Relaxed structures: Fm-3m TiC(100) on P212121 BeO2H2(011)

4 cells of TiC(100) on 1 of BeO2H2(011), with [001] along [100]; the film is strained by +2.5% and −3.8% in the plane and +0.6% along its normal. The learned potential PET-MAD placed the film on the substrate, for up to three pairs of terminations. DFT then relaxed up to 6 Å on each side of the interface, with the rest of the substrate held and the rest of the film rigid, and the same atoms of each slab alone.

The interface (16 Be, 24 C, 32 H, 32 O and 24 Ti atoms), relaxed in r2SCAN+rVV10:
128
Lattice="4.4319 0 0 0 8.3211 0 0 0 40.96" pbc="T T F"
H 3.747 5.88 6.558
O 2.927 5.411 6.733
H 0.999 7.429 6.689
H 3.306 4.267 7.245
O 0.931 7.043 7.56
H 2.766 0.782 7.837
O 3.722 0.74 7.932
O 3.529 3.417 7.936
Be 2.112 5.992 7.981
Be 4.33 2.154 8.095
H 0.546 4.508 8.464
Be 4.325 7.706 8.622
O 1.295 2.133 8.759
O 1.429 4.758 8.795
Be 2.316 3.397 8.996
O 3.093 6.764 9.051
H 1.316 1.375 9.373
H 3.286 6.354 9.911
H 1.647 7.646 9.856
O 0.768 8.053 9.976
O 2.923 3.205 10.499
H 1.017 4.873 10.527
H 3.813 3.582 10.631
H 3.408 1.525 11.06
O 0.821 4.476 11.397
Be 0.158 7.928 11.485
O 3.692 6.566 11.732
O 3.611 0.88 11.768
Be 2.058 3.521 11.861
H 2.8 6.855 12.018
H 0.584 1.908 12.295
Be 4.274 5.242 12.452
O 1.395 7.883 12.545
O 1.476 2.197 12.581
Be 2.374 0.835 12.828
O 3.037 4.287 12.916
H 1.192 7.238 13.253
H 1.632 5.181 13.648
H 3.24 3.895 13.79
O 0.74 5.558 13.8
O 2.955 0.701 14.33
H 1.024 2.364 14.34
H 3.848 1.079 14.481
H 3.408 7.343 14.876
O 0.821 1.972 15.214
Be 0.158 5.424 15.302
O 3.692 4.063 15.548
O 3.611 6.697 15.584
Be 2.058 1.018 15.677
H 2.8 4.351 15.834
H 0.584 7.725 16.112
Be 4.274 2.738 16.269
O 1.395 5.379 16.361
O 1.476 8.014 16.398
Be 2.374 6.652 16.644
O 3.037 1.784 16.732
H 1.187 4.752 17.077
H 1.603 2.68 17.494
H 3.234 1.386 17.601
O 0.711 3.052 17.636
O 3.004 6.518 18.138
H 1.083 8.233 18.177
H 3.88 6.93 18.254
H 3.54 4.89 18.767
Be 0.102 2.88 19.129
O 0.919 7.856 19.061
O 3.665 1.518 19.358
O 3.534 4.142 19.4
Be 2.124 6.88 19.486
H 2.778 1.766 19.677
Be 4.341 0.259 20.129
Be 2.166 4.156 20.118
O 1.491 5.529 20.12
O 1.349 2.87 20.181
H 0.54 5.483 20.267
O 3.167 7.526 20.553
H 1.148 2.196 20.899
H 3.503 6.95 21.257
H 1.661 0.304 21.368
O 0.783 0.721 21.388
Ti 0.527 0.799 23.521
C 2.78 0.8 23.544
C 2.764 4.956 23.497
C 0.546 2.888 23.574
C 0.534 7.021 23.576
Ti 2.767 2.883 23.675
Ti 0.544 4.958 23.658
Ti 2.755 7.033 23.689
C 0.549 0.798 25.739
C 2.761 2.879 25.732
C 0.545 4.958 25.734
C 2.758 7.039 25.735
Ti 2.758 0.8 25.752
Ti 0.546 2.867 25.754
Ti 2.762 4.958 25.781
Ti 0.543 7.051 25.755
Ti 0.545 0.799 27.902
C 2.763 0.799 27.9
C 0.547 2.879 27.906
Ti 2.762 2.877 27.92
Ti 0.546 4.96 27.909
C 2.762 4.959 27.893
C 0.545 7.04 27.906
Ti 2.762 7.042 27.922
C 0.548 0.798 30.083
Ti 2.761 0.799 30.073
Ti 0.545 2.88 30.073
C 2.764 2.879 30.083
C 0.548 4.959 30.083
Ti 2.761 4.96 30.073
Ti 0.545 7.04 30.073
C 2.764 7.039 30.083
Ti 0.547 0.799 32.225
C 2.761 0.799 32.245
C 0.545 2.879 32.245
Ti 2.763 2.879 32.225
Ti 0.547 4.96 32.225
C 2.761 4.959 32.245
C 0.545 7.04 32.245
Ti 2.763 7.04 32.225
Ti 2.763 0.798 34.326
Ti 0.547 2.879 34.326
Ti 2.763 4.959 34.326
Ti 0.547 7.039 34.326
C 0.546 0.799 34.429
C 2.762 2.879 34.429
C 0.546 4.96 34.429
C 2.762 7.04 34.429

The strained slab of Fm-3m TiC(100) alone (24 C and 24 Ti atoms), relaxed in r2SCAN+rVV10:
48
Lattice="4.4319 0 0 0 8.3211 0 0 0 24" pbc="T T F"
C 2.781 0.808 6.566
C 0.565 2.888 6.566
C 2.781 4.968 6.566
C 0.565 7.048 6.566
Ti 0.566 0.808 6.662
Ti 2.782 2.888 6.662
Ti 0.566 4.968 6.662
Ti 2.782 7.048 6.662
C 0.566 0.807 8.743
C 2.782 2.888 8.743
C 0.566 4.968 8.743
C 2.782 7.048 8.743
Ti 2.781 0.808 8.771
Ti 0.566 2.888 8.771
Ti 2.781 4.968 8.771
Ti 0.566 7.048 8.771
Ti 0.566 0.807 10.924
C 2.781 0.807 10.909
C 0.565 2.888 10.909
Ti 2.782 2.888 10.924
Ti 0.566 4.968 10.925
C 2.781 4.968 10.909
C 0.566 7.048 10.909
Ti 2.782 7.048 10.924
C 0.567 0.807 13.092
Ti 2.781 0.808 13.082
Ti 0.565 2.888 13.082
C 2.783 2.887 13.092
C 0.567 4.967 13.092
Ti 2.781 4.968 13.082
Ti 0.565 7.049 13.082
C 2.783 7.047 13.092
Ti 0.567 0.807 15.234
Ti 2.782 2.888 15.234
Ti 0.567 4.968 15.234
Ti 2.782 7.048 15.234
C 2.781 0.807 15.254
C 0.565 2.887 15.254
C 2.781 4.968 15.254
C 0.565 7.048 15.254
Ti 2.782 0.807 17.335
Ti 0.566 2.887 17.335
Ti 2.782 4.967 17.335
Ti 0.566 7.047 17.335
C 0.566 0.807 17.438
C 2.782 2.888 17.438
C 0.566 4.968 17.438
C 2.782 7.048 17.438
